Relaxed point defects in Bi2Mo3O12 (P21/c)

Each is one defect in a periodic cell, named by the atoms that it adds and removes. Nearby atoms may have rearranged, and its site needn't be the most stable one. Unless it was free, the lattice is the bulk crystal's, which may come from another functional.

One interstitial Co atom (Bi16CoMo24O96, charge +3, atomic moments summing to 3.9 μB), loosely relaxed in r2SCAN:
137
Lattice="4.9315 0 -10.8857 7.7091 -11.4632 -0.0321 -7.7091 -11.4632 0.0321" pbc="T T T"
O 2.487 -6.417 -10.655
O 2.573 -17.913 -10.471
O 9.376 -14.831 -10.181
O 1.704 -14.804 -10.135
O 2.788 -9.099 -10.107
O 10.51 -9.138 -10.119
O 5.518 -20.503 -9.978
Bi 3.862 -15.742 -10.004
O 5.428 -12.106 -10.001
O -2.165 -12.022 -10.001
Mo 4.031 -10.274 -9.989
Co 7.389 -9.542 -9.987
O 5.508 -9.179 -10.041
Bi 3.856 -4.231 -9.999
Mo 4.221 -21.634 -9.949
O 2.331 -11.756 -9.919
O 9.853 -11.791 -9.929
Mo 7.696 -15.471 -9.756
Mo -0.026 -15.432 -9.758
O 5.221 -6.413 -9.525
O 5.917 -3.466 -9.288
O 5.357 -17.857 -9.218
O 5.899 -14.974 -9.231
O 3.589 -13.908 -8.655
O 7.886 -13.621 -8.66
O 0.184 -13.536 -8.737
Mo 1.965 -12.97 -8.738
Mo 9.643 -12.955 -8.707
O 3.581 -2.389 -8.666
O 0.348 -16.601 -8.56
O 8.085 -16.635 -8.56
O 7.39 -10.69 -8.459
O 7.283 -8.047 -8.413
Bi 1.829 -18.524 -8.166
O -3.464 -10.84 -8.2
O 4.195 -10.806 -8.248
Bi 1.746 -7.199 -8.236
O 3.194 -16.611 -7.952
Bi 5.663 -13.121 -8.048
Bi -2.017 -12.987 -8.048
Mo 5.583 -7.309 -8.027
O 3.271 -5.144 -7.992
O -0.59 -10.888 -7.784
Mo 5.536 -18.689 -7.681
O -0.421 -7.884 -7.711
O 3.844 -19.527 -7.55
O 3.885 -8.029 -7.616
O 2.047 -12.158 -7.221
O 9.73 -12.075 -7.21
O 1.578 -9.21 -7.032
Mo 7.54 -9.832 -6.867
O 9.176 -9.081 -6.91
O 5.836 -6.135 -6.871
Mo -0.207 -9.741 -6.579
O 5.436 -17.472 -6.52
O 5.936 -9.044 -6.529
Mo 3.309 -15.807 -6.268
O 4.696 -14.753 -6.253
Bi 3.621 -9.846 -6.318
O 1.734 -6.238 -6.262
Mo 3.245 -4.367 -6.316
Bi 3.687 -21.374 -6.244
O 1.942 -14.746 -6.2
O -1.926 -9.067 -6.169
O 4.645 -3.355 -6.213
O 1.892 -3.275 -6.248
O 1.601 -17.712 -6.142
O -2.831 -12.126 -5.633
O 4.872 -12.114 -5.606
O 7.617 -11.038 -5.639
O 0.117 -10.761 -5.18
O 3.105 -8.155 -4.664
O 0.356 -8.079 -4.734
O 3.312 -5.196 -4.665
O 3.021 -19.602 -4.606
O 3.33 -16.603 -4.638
O -0.801 -13.842 -4.624
O 6.906 -13.849 -4.583
Mo 1.746 -7.062 -4.618
Bi 1.365 -1.535 -4.565
O 0.276 -19.661 -4.54
Mo 1.621 -18.572 -4.527
Bi 1.362 -12.995 -4.529
O -0.463 -16.91 -4.315
O -0.546 -5.351 -4.332
Mo -2.49 -13.164 -4.25
Mo 5.2 -13.139 -4.223
O 3.449 -13.751 -3.84
O -4.253 -13.721 -3.821
O -4.847 -10.757 -3.675
O 2.9 -11.009 -3.647
O 1.147 -3.37 -3.279
O 1.124 -14.848 -3.242
Mo -0.552 -15.713 -3.129
O -2.284 -15.055 -3.091
Mo -0.558 -4.183 -3.134
O 5.433 -15.009 -3.019
O -2.132 -11.992 -3.038
O 5.538 -12.001 -2.988
O 1.713 -6.241 -2.97
O 1.746 -17.769 -2.859
Bi -0.829 -9.976 -2.798
Bi 6.978 -9.955 -2.789
O 8.391 -12.027 -2.654
Bi 3.224 -4.218 -2.682
Bi 3.214 -15.688 -2.64
O 0.73 -12.058 -2.554
O -3.084 -6.28 -2.393
O 1.475 -8.974 -2.322
O 1.28 -20.528 -2.154
Mo 2.891 -10.066 -2.202
O -2.943 -9.325 -2.201
Mo -4.744 -9.92 -2.15
O 4.554 -9.345 -2.122
O 4.331 -6.522 -2.086
O -0.428 -16.598 -1.607
O -0.969 -7.969 -1.599
O -0.334 -5.103 -1.586
O -1.084 -19.484 -1.521
Mo -2.76 -7.428 -1.176
O -4.943 -11.103 -0.955
Bi 0.935 -6.955 -0.993
Bi 1.097 -18.606 -0.868
O -0.59 -13.958 -0.881
Mo 4.947 -7.589 -0.911
O -0.564 -2.424 -0.881
Mo 0.728 -1.269 -0.89
Mo 0.695 -12.789 -0.848
O -0.706 -10.919 -0.843
O 7.062 -10.875 -0.843
O -4.49 -8.075 -0.808
O 2.117 -13.768 -0.689
O -5.585 -13.747 -0.73
O 2.539 -10.92 -0.67
O 2.335 -16.496 -0.259
O 2.362 -4.979 -0.307
O 3.222 -8.279 -0.172

One interstitial Co atom (Bi16CoMo24O96, charge +1, atomic moments summing to 2 μB), loosely relaxed in r2SCAN:
137
Lattice="4.9315 0 -10.8857 7.7091 -11.4632 -0.0321 -7.7091 -11.4632 0.0321" pbc="T T T"
O 2.573 -17.903 -10.642
O 2.563 -6.379 -10.623
O 1.496 -14.702 -10.505
O 10.518 -9.168 -10.171
O 9.366 -14.858 -10.058
O 2.793 -9.104 -10.094
Mo 4.181 -21.674 -9.958
O 5.518 -20.577 -10.018
Bi 3.801 -15.673 -10.033
O -2.263 -12.059 -9.988
O 5.654 -11.982 -10.024
Mo 4.192 -10.118 -9.962
O 5.53 -9.017 -9.952
Bi 3.797 -4.327 -9.975
O 9.858 -11.842 -9.877
Mo -0.077 -15.468 -9.823
Mo 7.623 -15.5 -9.709
O 1.783 -11.85 -9.655
O 5.828 -14.954 -9.298
O 5.927 -3.448 -9.311
O 5.326 -17.887 -9.18
O 5.325 -6.359 -9.18
O 0.447 -16.623 -8.673
O 3.463 -13.835 -8.668
Mo 9.618 -13.025 -8.685
O 7.827 -13.62 -8.643
O 3.58 -2.436 -8.647
O 7.96 -16.648 -8.489
O 0.287 -13.769 -8.325
Mo 1.887 -12.943 -8.304
O 4.123 -10.913 -8.29
Bi 1.713 -18.724 -8.236
O -3.505 -10.877 -8.2
Bi 1.688 -7.295 -8.216
Bi 5.693 -12.969 -8.072
O 3.186 -16.56 -8.045
Bi -2.113 -13.017 -8.006
O 3.141 -5.159 -8.032
O -0.627 -10.951 -7.755
O 7.043 -10.931 -7.819
Mo 5.448 -18.723 -7.652
O -0.498 -7.9 -7.654
O 7.223 -7.857 -7.718
Mo 5.456 -7.251 -7.671
O 3.789 -19.6 -7.619
O 3.797 -8.138 -7.626
O 9.724 -12.179 -7.164
O 9.186 -9.226 -7.075
O 1.48 -9.219 -6.994
O 2.075 -12 -6.832
Mo -0.293 -9.771 -6.556
Mo 7.427 -9.76 -6.618
O 5.246 -17.54 -6.452
O 5.268 -6.084 -6.457
Bi 3.545 -21.426 -6.285
O 1.773 -17.743 -6.288
Mo 3.231 -15.878 -6.33
O 1.957 -14.69 -6.316
Bi 3.554 -9.97 -6.274
O 1.768 -6.324 -6.26
Mo 3.206 -4.454 -6.314
O 4.641 -14.879 -6.201
O -2.001 -9.112 -6.176
O 5.734 -9.084 -6.225
O 4.593 -3.418 -6.211
O 1.877 -3.342 -6.242
O -2.845 -12.21 -5.656
O 4.895 -12.178 -5.701
O 7.783 -10.778 -5.224
O 0.047 -10.767 -5.133
O 0.334 -19.549 -4.652
O 6.959 -13.852 -4.676
O 3.027 -19.599 -4.633
Mo 1.697 -18.48 -4.559
O 3.088 -16.61 -4.605
O -0.764 -13.85 -4.605
O 3.027 -8.171 -4.593
O 0.309 -8.1 -4.622
O 3.163 -5.211 -4.612
Bi 1.404 -12.908 -4.481
Mo 1.694 -7.059 -4.546
Bi 1.395 -1.513 -4.544
O -0.241 -16.882 -4.393
O -0.257 -5.407 -4.433
Mo 5.24 -13.196 -4.297
Mo -2.484 -13.205 -4.235
O -4.84 -10.814 -3.851
O -4.247 -13.734 -3.759
O 3.472 -13.715 -3.825
O 2.873 -10.816 -3.735
O 5.43 -15.1 -3.263
Mo -0.492 -15.682 -3.214
O -2.278 -15.092 -3.196
O 1.153 -14.788 -3.197
Mo -0.501 -4.24 -3.222
O 1.156 -3.349 -3.205
O 5.6 -12.035 -3.093
O -2.144 -12.031 -3.03
O 1.781 -17.861 -2.81
Bi -0.697 -9.935 -2.773
Bi 7.014 -9.941 -2.847
O 1.783 -6.361 -2.827
Bi 3.254 -4.29 -2.658
Bi 3.255 -15.679 -2.648
O 8.416 -12.03 -2.632
O 0.709 -12.041 -2.519
O -2.935 -9.176 -2.485
O -3.08 -6.262 -2.355
O 4.663 -6.319 -2.404
Mo -4.595 -9.95 -2.342
O 4.799 -9.336 -2.284
Mo 3.038 -9.959 -2.207
O 1.403 -20.657 -2.089
O 1.363 -9.099 -2.138
O -0.398 -16.49 -1.666
O -0.416 -5.12 -1.716
O -0.915 -19.471 -1.582
O -0.955 -7.998 -1.545
O -4.384 -11.21 -1.18
Mo 5.019 -7.468 -1.182
Mo -2.706 -7.411 -1.141
O 2.888 -11.145 -1.011
O -0.713 -2.501 -0.961
Bi 1.162 -18.759 -0.856
O 7.023 -10.954 -0.873
Bi 1.135 -7.214 -0.86
Mo 0.491 -1.276 -0.902
O -0.636 -13.839 -0.756
Mo 0.738 -12.766 -0.818
O -0.749 -10.895 -0.764
O 3.299 -8.111 -0.793
O 2.1 -13.823 -0.704
O -4.362 -8.126 -0.725
O -5.669 -13.596 -0.635
Co -3.869 -12.831 -0.342
O 2.237 -5.021 -0.343
O 2.388 -16.518 -0.225

One interstitial Co atom (Bi16CoMo24O96, charge -1), loosely relaxed in r2SCAN:
137
Lattice="4.9315 0 -10.8857 7.7091 -11.4632 -0.0321 -7.7091 -11.4632 0.0321" pbc="T T T"
O 2.683 -17.739 -10.573
O 2.565 -6.416 -10.642
Co 9.119 -8.958 -10.532
O 1.681 -14.815 -10.12
O 9.368 -14.82 -10.074
O 5.612 -12.015 -10.06
O 2.81 -9.103 -10.138
O 5.528 -9.042 -10.086
Bi 3.81 -15.722 -10.013
O -2.014 -12.036 -9.975
Mo 4.189 -10.147 -10.016
O 10.697 -9.468 -9.983
Bi 3.838 -4.208 -10.004
Mo 4.549 -21.74 -9.907
O 5.704 -20.443 -9.901
O 2.106 -11.763 -9.866
O 9.577 -11.854 -9.843
Mo -0.04 -15.462 -9.727
Mo 7.659 -15.492 -9.692
O 5.917 -14.923 -9.28
O 5.907 -3.474 -9.29
O 5.338 -17.812 -9.196
O 5.346 -6.39 -9.177
O 3.588 -13.801 -8.695
Mo 1.935 -12.943 -8.656
O 3.61 -2.346 -8.722
O 0.192 -13.61 -8.606
Mo 9.606 -13.005 -8.62
O 8.009 -16.662 -8.493
O 0.312 -16.631 -8.532
O 7.875 -13.679 -8.495
Bi 1.679 -18.777 -8.356
O 4.23 -10.836 -8.298
Bi 1.702 -7.271 -8.248
Bi 5.663 -12.973 -8.077
O -3.345 -10.995 -8.136
O 3.192 -5.101 -8.052
O 3.213 -16.51 -8.015
Bi -2.033 -13.006 -7.979
O -0.603 -10.904 -7.768
O 7.069 -10.884 -7.808
O 3.818 -19.625 -7.68
Mo 5.453 -18.71 -7.698
O -0.481 -7.859 -7.658
O 7.219 -7.857 -7.704
Mo 5.456 -7.231 -7.651
O 3.801 -8.11 -7.638
O 2.059 -12.088 -7.129
O 9.78 -12.11 -7.116
O 9.191 -9.216 -7.089
O 1.499 -9.201 -7.045
Mo -0.27 -9.733 -6.564
Mo 7.436 -9.725 -6.593
O 5.244 -17.551 -6.478
O 5.245 -6.04 -6.455
Bi 3.576 -21.452 -6.335
Mo 3.237 -15.851 -6.308
Bi 3.565 -9.984 -6.325
O 1.812 -6.299 -6.297
Mo 3.238 -4.43 -6.325
O 1.904 -3.316 -6.306
O 1.767 -17.714 -6.215
O 1.89 -14.752 -6.242
O 4.615 -14.792 -6.191
O -1.986 -9.1 -6.184
O 5.716 -9.063 -6.217
O 4.612 -3.375 -6.204
O 4.843 -12.116 -5.704
O -2.815 -12.137 -5.609
O 0.086 -10.753 -5.163
O 7.776 -10.753 -5.194
O 0.329 -19.535 -4.7
O 6.902 -13.813 -4.736
O 0.303 -8.058 -4.747
O 3.066 -19.614 -4.619
Mo 1.728 -18.501 -4.583
O 3.231 -16.614 -4.603
O -0.805 -13.839 -4.589
Bi 1.367 -12.941 -4.569
O 3.009 -8.157 -4.569
Mo 1.688 -7.029 -4.582
O 3.142 -5.179 -4.618
Bi 1.368 -1.498 -4.598
O -0.381 -5.393 -4.472
O -0.427 -16.84 -4.387
Mo 5.201 -13.153 -4.311
Mo -2.526 -13.172 -4.205
O 2.841 -10.808 -3.876
O -4.282 -13.709 -3.827
O 3.436 -13.679 -3.843
O -4.853 -10.803 -3.715
O 1.136 -14.805 -3.265
Mo -0.547 -4.212 -3.264
O 1.103 -3.35 -3.295
Mo -0.548 -15.659 -3.189
O 5.412 -15.013 -3.22
O -2.319 -15.047 -3.111
O 5.579 -12.003 -3.093
O -2.181 -12.03 -2.974
O 1.761 -17.747 -2.857
O 1.679 -6.314 -2.876
Bi -0.784 -9.955 -2.811
Bi 6.951 -9.919 -2.807
Bi 3.214 -15.659 -2.658
O 8.423 -12.115 -2.674
O 0.73 -12.034 -2.6
Bi 3.224 -4.286 -2.617
Mo 2.973 -9.889 -2.379
O 4.709 -9.239 -2.41
O -3.12 -6.283 -2.353
O 1.276 -9.065 -2.27
O 4.449 -6.225 -2.269
O 1.339 -20.472 -2.23
Mo -4.749 -9.935 -2.207
O -2.991 -9.324 -2.213
O -0.392 -16.525 -1.667
O -0.451 -5.052 -1.731
O -1.01 -7.992 -1.634
O -0.974 -19.445 -1.534
O 2.9 -11.023 -1.109
Mo -2.757 -7.436 -1.143
Mo 5.036 -7.39 -1.063
O -5.004 -11.104 -0.992
Bi 1.131 -18.591 -0.901
O -0.583 -13.875 -0.901
Mo 0.736 -12.756 -0.893
O 7.232 -10.884 -0.863
O 3.116 -8.087 -0.867
Bi 1.029 -7.187 -0.915
Mo 0.78 -1.278 -0.908
O 2.136 -13.766 -0.762
O -0.692 -10.902 -0.839
O -0.559 -2.375 -0.81
O -5.555 -13.791 -0.724
O -4.469 -8.069 -0.721
O 2.361 -5.025 -0.274
O 2.396 -16.498 -0.231

One interstitial Co atom (Bi16CoMo24O96, atomic moments summing to 1.1 μB), loosely relaxed in r2SCAN:
137
Lattice="4.9315 0 -10.8857 7.7091 -11.4632 -0.0321 -7.7091 -11.4632 0.0321" pbc="T T T"
O 2.555 -6.4 -10.646
O 2.698 -17.867 -10.497
Co 8.929 -10.113 -10.547
O 10.601 -9.204 -10.227
O 2.828 -9.092 -10.172
O 1.641 -14.791 -10.088
O 9.311 -14.803 -10.137
O 5.685 -12.011 -10.106
Mo 4.194 -10.146 -10.052
O 5.561 -9.068 -10.111
Mo 4.53 -21.606 -9.976
Bi 3.795 -15.689 -10.011
O -2.111 -11.929 -10.002
Bi 3.796 -4.154 -9.999
O 5.723 -20.369 -9.938
O 2.043 -11.758 -9.856
Mo 7.65 -15.5 -9.725
Mo -0.083 -15.434 -9.684
O 9.371 -11.725 -9.695
O 5.893 -14.914 -9.328
O 5.861 -3.43 -9.287
O 5.34 -6.417 -9.205
O 5.36 -17.784 -9.142
O 3.576 -13.808 -8.735
Mo 1.898 -12.949 -8.662
O 3.543 -2.291 -8.727
O 0.149 -13.569 -8.582
O 8.017 -16.663 -8.518
O 0.277 -16.595 -8.48
Mo 9.545 -12.97 -8.502
O 7.87 -13.732 -8.406
O 4.223 -10.868 -8.353
Bi 1.723 -18.705 -8.242
O -3.487 -10.904 -8.202
Bi 1.685 -7.235 -8.226
Bi 5.643 -12.983 -8.103
O 3.163 -16.55 -8.049
Bi -2.11 -12.909 -8.019
O 3.17 -5.077 -8.048
O -0.647 -10.873 -7.79
O 7.081 -10.884 -7.844
O 3.802 -19.578 -7.659
O 3.794 -8.125 -7.671
O 7.218 -7.838 -7.692
Mo 5.445 -7.238 -7.661
Mo 5.447 -18.676 -7.647
O -0.484 -7.817 -7.604
O 2.07 -12.1 -7.125
O 9.185 -9.197 -7.098
O 9.78 -12.09 -6.979
O 1.479 -9.195 -7.039
Mo -0.296 -9.721 -6.57
Mo 7.423 -9.721 -6.626
O 5.208 -6.041 -6.475
Bi 3.536 -21.474 -6.369
O 5.199 -17.518 -6.428
Bi 3.536 -10.005 -6.389
O 1.824 -17.742 -6.275
Mo 3.23 -15.873 -6.329
O 1.896 -14.758 -6.282
O 5.705 -9.068 -6.256
O 1.834 -6.306 -6.263
Mo 3.241 -4.44 -6.307
O 1.908 -3.322 -6.259
O 4.616 -14.831 -6.244
O -2.002 -9.085 -6.187
O 4.603 -3.376 -6.184
O 4.882 -12.162 -5.745
O -2.853 -12.156 -5.644
O 0.056 -10.75 -5.172
O 7.778 -10.728 -5.218
O 0.351 -19.492 -4.689
O 6.928 -13.821 -4.7
O 0.3 -8.05 -4.677
Mo 1.744 -18.466 -4.556
O 3.16 -16.601 -4.608
O -0.808 -13.84 -4.625
Bi 1.375 -12.955 -4.605
O 2.988 -8.223 -4.564
O 3.166 -5.189 -4.583
Bi 1.379 -1.491 -4.59
O 3.061 -19.579 -4.544
Mo 1.705 -7.044 -4.545
O -0.357 -16.832 -4.415
O -0.317 -5.395 -4.417
Mo 5.218 -13.164 -4.325
Mo -2.507 -13.169 -4.236
O 2.848 -10.923 -4.027
O 3.446 -13.712 -3.886
O -4.26 -13.701 -3.786
O -4.818 -10.776 -3.707
Mo -0.531 -15.665 -3.2
O 5.429 -15.028 -3.215
O 1.134 -14.785 -3.242
Mo -0.521 -4.211 -3.216
O 1.135 -3.337 -3.247
O -2.302 -15.061 -3.141
O 5.541 -11.982 -3.125
O -2.126 -11.991 -3.041
Bi 7.012 -9.892 -2.851
O 1.777 -17.729 -2.84
Bi -0.775 -9.946 -2.806
O 1.752 -6.355 -2.828
O 8.4 -12.053 -2.688
Bi 3.23 -15.644 -2.65
O 0.796 -12.011 -2.591
Bi 3.213 -4.226 -2.622
Mo 3.024 -9.994 -2.543
O 4.632 -9.185 -2.527
O -3.031 -6.262 -2.381
O 1.348 -20.468 -2.233
Mo -4.7 -9.887 -2.213
O -2.906 -9.291 -2.244
O 1.463 -9.062 -2.215
O 4.483 -6.332 -2.143
O -0.411 -16.546 -1.687
O -0.395 -5.049 -1.687
O -0.984 -19.458 -1.568
O -0.899 -7.966 -1.576
O 3.07 -11.085 -1.182
Mo -2.695 -7.414 -1.162
O -4.93 -11.044 -0.998
Mo 5.03 -7.478 -0.981
Bi 1.133 -18.59 -0.897
O -0.586 -13.885 -0.912
Mo 0.754 -12.787 -0.911
O -0.715 -10.927 -0.85
O 7.161 -10.848 -0.913
Mo 0.689 -1.221 -0.923
O 2.149 -13.807 -0.779
O -4.431 -8.041 -0.804
Bi 1.137 -7.242 -0.835
O -0.634 -2.34 -0.838
O -5.63 -13.703 -0.698
O 2.374 -16.523 -0.251
O 3.422 -8.225 -0.344
O 2.352 -4.989 -0.237

One interstitial Co atom (Bi16CoMo24O96, charge +2, atomic moments summing to 2.9 μB), loosely relaxed in r2SCAN:
137
Lattice="4.9315 0 -10.8857 7.7091 -11.4632 -0.0321 -7.7091 -11.4632 0.0321" pbc="T T T"
O 2.584 -17.91 -10.636
O 1.466 -14.676 -10.575
O 2.565 -6.361 -10.622
O 10.512 -9.173 -10.202
O 9.381 -14.854 -10.073
O 2.772 -9.106 -10.081
Mo 4.179 -21.667 -9.971
O 5.501 -20.555 -10.009
Bi 3.872 -15.755 -10.002
O -2.284 -12.051 -10.002
O 5.63 -11.986 -10.024
Mo 4.169 -10.125 -9.959
O 5.508 -9.023 -9.96
Bi 3.803 -4.343 -9.967
Mo -0.088 -15.462 -9.853
O 9.891 -11.835 -9.901
Mo 7.639 -15.493 -9.722
O 1.857 -11.908 -9.675
O 5.285 -17.834 -9.26
O 5.841 -14.955 -9.293
O 5.944 -3.437 -9.312
O 5.313 -6.351 -9.188
O 0.474 -16.598 -8.704
O 7.832 -13.61 -8.675
Mo 9.625 -13.016 -8.711
O 3.463 -13.873 -8.614
O 3.584 -2.432 -8.643
O 7.97 -16.642 -8.504
O 0.326 -13.759 -8.352
Mo 1.923 -12.959 -8.259
O 4.117 -10.915 -8.283
Bi 1.7 -18.702 -8.23
O -3.507 -10.869 -8.205
Bi 1.695 -7.292 -8.224
Bi 5.714 -12.951 -8.071
O 3.193 -16.59 -8.014
Bi -2.134 -12.994 -7.995
O 3.136 -5.153 -8.025
O -0.624 -10.96 -7.778
O 7.045 -10.926 -7.838
O -0.511 -7.921 -7.77
Mo 5.463 -18.714 -7.734
O 7.215 -7.847 -7.726
Mo 5.452 -7.24 -7.676
O 3.79 -19.572 -7.633
O 3.796 -8.13 -7.622
O 9.712 -12.179 -7.187
O 9.186 -9.21 -7.076
O 1.468 -9.207 -6.988
O 2.062 -11.978 -6.82
Mo -0.297 -9.78 -6.575
Mo 7.426 -9.757 -6.633
O 5.355 -17.552 -6.518
O 5.263 -6.07 -6.466
Bi 3.556 -21.388 -6.304
O 1.712 -17.718 -6.279
Mo 3.213 -15.852 -6.322
O 1.95 -14.645 -6.334
Bi 3.561 -9.953 -6.267
O 1.745 -6.322 -6.256
Mo 3.217 -4.451 -6.307
O 4.64 -14.889 -6.197
O -1.99 -9.092 -6.215
O 5.735 -9.08 -6.229
O 4.597 -3.408 -6.215
O 1.878 -3.34 -6.214
O -2.843 -12.209 -5.661
O 4.894 -12.179 -5.704
O 7.782 -10.773 -5.242
O 0.02 -10.775 -5.149
O 3.004 -19.576 -4.656
O 6.958 -13.856 -4.696
O 0.309 -19.542 -4.624
Mo 1.668 -18.467 -4.563
O 3.087 -16.593 -4.616
O -0.774 -13.849 -4.587
O 3.018 -8.174 -4.601
O 0.297 -8.114 -4.616
Mo 1.677 -7.069 -4.553
O 3.189 -5.22 -4.62
Bi 1.383 -1.565 -4.592
Bi 1.391 -12.9 -4.466
O -0.277 -16.869 -4.352
O -0.279 -5.421 -4.424
Mo 5.239 -13.19 -4.299
Mo -2.49 -13.198 -4.234
O -4.25 -13.738 -3.767
O 3.471 -13.703 -3.826
O -4.817 -10.776 -3.835
O 2.874 -10.815 -3.738
O 5.429 -15.087 -3.261
Mo -0.499 -15.673 -3.167
O 1.148 -14.782 -3.185
Mo -0.51 -4.246 -3.221
O 1.151 -3.356 -3.22
O -2.278 -15.078 -3.148
O 5.615 -12.024 -3.103
O -2.165 -12.023 -3.025
Bi 6.998 -9.907 -2.872
O 1.781 -17.833 -2.819
Bi -0.689 -9.943 -2.78
O 1.774 -6.366 -2.836
Bi 3.255 -4.301 -2.668
Bi 3.255 -15.666 -2.643
O 8.44 -12.033 -2.633
O 0.703 -12.027 -2.514
O -2.96 -9.139 -2.537
Mo -4.593 -9.916 -2.35
O 4.669 -6.308 -2.395
O -3.074 -6.239 -2.357
O 4.81 -9.322 -2.305
Mo 3.047 -9.955 -2.214
O 1.43 -20.633 -2.115
O 1.357 -9.111 -2.135
O -0.421 -5.113 -1.707
O -0.905 -19.461 -1.595
O -0.374 -16.499 -1.619
O -0.97 -8.005 -1.545
O -4.375 -11.168 -1.161
Mo 5.021 -7.468 -1.182
Mo -2.706 -7.388 -1.143
O 2.922 -11.138 -1.018
O -0.696 -2.474 -0.985
Bi 1.157 -18.71 -0.866
O 7.055 -10.935 -0.899
Bi 1.122 -7.232 -0.865
Mo 0.495 -1.246 -0.924
O -0.641 -13.857 -0.767
Mo 0.717 -12.772 -0.816
O -0.774 -10.899 -0.765
O 3.302 -8.11 -0.808
O 2.092 -13.813 -0.7
O -4.355 -8.111 -0.737
O -5.652 -13.582 -0.627
O 2.223 -5.025 -0.352
Co -3.866 -12.811 -0.321
O 2.39 -16.512 -0.237

One interstitial Co atom (Bi16CoMo24O96, charge +4, atomic moments summing to 1 μB), loosely relaxed in r2SCAN:
137
Lattice="4.9315 0 -10.8857 7.7091 -11.4632 -0.0321 -7.7091 -11.4632 0.0321" pbc="T T T"
O 2.523 -17.863 -10.696
O 2.604 -6.384 -10.632
O 10.444 -9.117 -10.188
Bi 3.887 -15.814 -10.056
O 9.39 -14.842 -10.144
O 5.674 -11.984 -10.059
O 2.852 -9.142 -10.09
O 9.904 -11.784 -9.979
Mo 4.289 -10.105 -9.981
O 5.598 -8.97 -10.013
Bi 3.818 -4.375 -10.008
Mo 4.087 -21.624 -9.897
O 5.41 -20.521 -9.855
Mo 7.648 -15.496 -9.792
O 1.595 -14.867 -9.759
O -2.063 -12.029 -9.828
Co -0.218 -12.04 -9.846
O 1.665 -12.038 -9.752
Mo -0.143 -15.512 -9.597
O 5.26 -17.839 -9.388
O 5.881 -14.985 -9.33
O 5.29 -6.359 -9.246
O 5.829 -3.544 -9.075
O 3.642 -13.755 -8.771
O 7.821 -13.599 -8.803
Mo 9.594 -13 -8.824
O 3.542 -2.442 -8.71
O 8.013 -16.668 -8.602
O -0.022 -13.4 -8.604
O 0.17 -16.802 -8.515
Mo 2 -13.162 -8.396
O -0.324 -10.83 -8.381
Bi 1.668 -18.789 -8.272
O 4.235 -10.882 -8.307
Bi 1.764 -7.233 -8.289
O 4.063 -22.319 -8.216
O 3.191 -16.692 -8.091
Bi 5.758 -12.937 -8.103
O -0.418 -7.923 -7.984
O 3.119 -5.166 -8.046
Mo 5.522 -18.776 -7.883
Bi -2.337 -13.231 -7.734
O 7.069 -10.951 -7.743
O 7.196 -7.938 -7.713
Mo 5.486 -7.213 -7.725
O 3.786 -19.546 -7.624
O 3.876 -8.142 -7.615
O 9.661 -12.252 -7.264
O 2.178 -12.119 -7.031
O 1.532 -9.187 -7.037
O 9.213 -9.222 -7.033
Mo -0.195 -9.829 -6.938
O 1.733 -14.665 -6.82
O 5.544 -17.631 -6.668
O -1.909 -9.172 -6.569
Mo 3.005 -15.879 -6.471
Mo 7.448 -9.781 -6.542
O 5.306 -6.036 -6.52
Bi 3.584 -21.293 -6.282
O 1.694 -17.744 -6.339
O 4.423 -14.939 -6.325
Bi 3.649 -9.958 -6.275
O 1.765 -6.324 -6.269
Mo 3.198 -4.492 -6.319
O 4.586 -3.398 -6.296
O 1.86 -3.394 -6.194
O 5.776 -9.144 -6.073
O 4.945 -12.193 -5.69
O -0.033 -10.921 -5.594
O -2.925 -12.19 -5.541
O 7.882 -10.777 -5.149
O 3.05 -19.524 -4.678
O 2.898 -16.496 -4.708
O 6.974 -13.872 -4.679
O 3.271 -5.231 -4.651
O 0.334 -19.535 -4.61
Mo 1.689 -18.447 -4.588
O -0.809 -13.824 -4.578
O 0.312 -8.161 -4.647
O 3.034 -8.2 -4.625
Mo 1.676 -7.11 -4.583
Bi 1.398 -1.619 -4.62
Bi 1.371 -12.865 -4.483
O -0.296 -5.448 -4.454
O -0.302 -16.833 -4.37
Mo 5.25 -13.178 -4.265
Mo -2.503 -13.179 -4.12
O 3.463 -13.678 -3.867
O -4.258 -13.786 -3.758
O 2.831 -10.814 -3.802
O 5.417 -15.088 -3.3
Mo -0.518 -4.257 -3.271
Mo -0.499 -15.66 -3.164
O 1.133 -14.752 -3.215
O -4.722 -10.892 -3.218
O 1.162 -3.381 -3.227
O -2.265 -15.07 -3.083
O 5.629 -12.023 -3.06
O 1.804 -17.78 -2.861
O -2.155 -12.022 -2.918
O 1.778 -6.354 -2.886
Bi -0.738 -9.917 -2.767
Bi 6.988 -9.88 -2.845
Bi 3.227 -15.649 -2.699
Bi 3.246 -4.318 -2.676
O 0.697 -12.008 -2.602
O 0.763 -0.677 -2.577
O 4.667 -6.319 -2.467
O 4.799 -9.337 -2.352
O -3.08 -6.281 -2.392
Mo 3.021 -9.942 -2.278
O 1.336 -9.085 -2.183
O 1.406 -20.518 -2.131
O -2.945 -9.29 -2.081
Mo -4.697 -9.893 -1.843
O -0.433 -5.088 -1.736
O -0.94 -19.469 -1.588
O -0.329 -16.536 -1.624
O -0.948 -7.97 -1.614
Mo 4.989 -7.451 -1.226
Mo -2.71 -7.397 -1.156
O 2.88 -11.118 -1.081
Bi 1.102 -18.532 -0.892
Mo 0.749 -12.749 -0.873
O 3.281 -8.111 -0.872
Bi 1.11 -7.222 -0.916
O -0.566 -2.471 -0.88
Mo 0.554 -1.191 -0.894
O -0.575 -13.858 -0.83
O 2.131 -13.781 -0.778
O 7.148 -10.982 -0.791
O -0.651 -10.867 -0.803
O -4.425 -7.998 -0.684
O -5.046 -10.857 -0.38
O 2.384 -16.491 -0.337
O -5.523 -13.36 -0.298
O 2.299 -4.851 -0.264
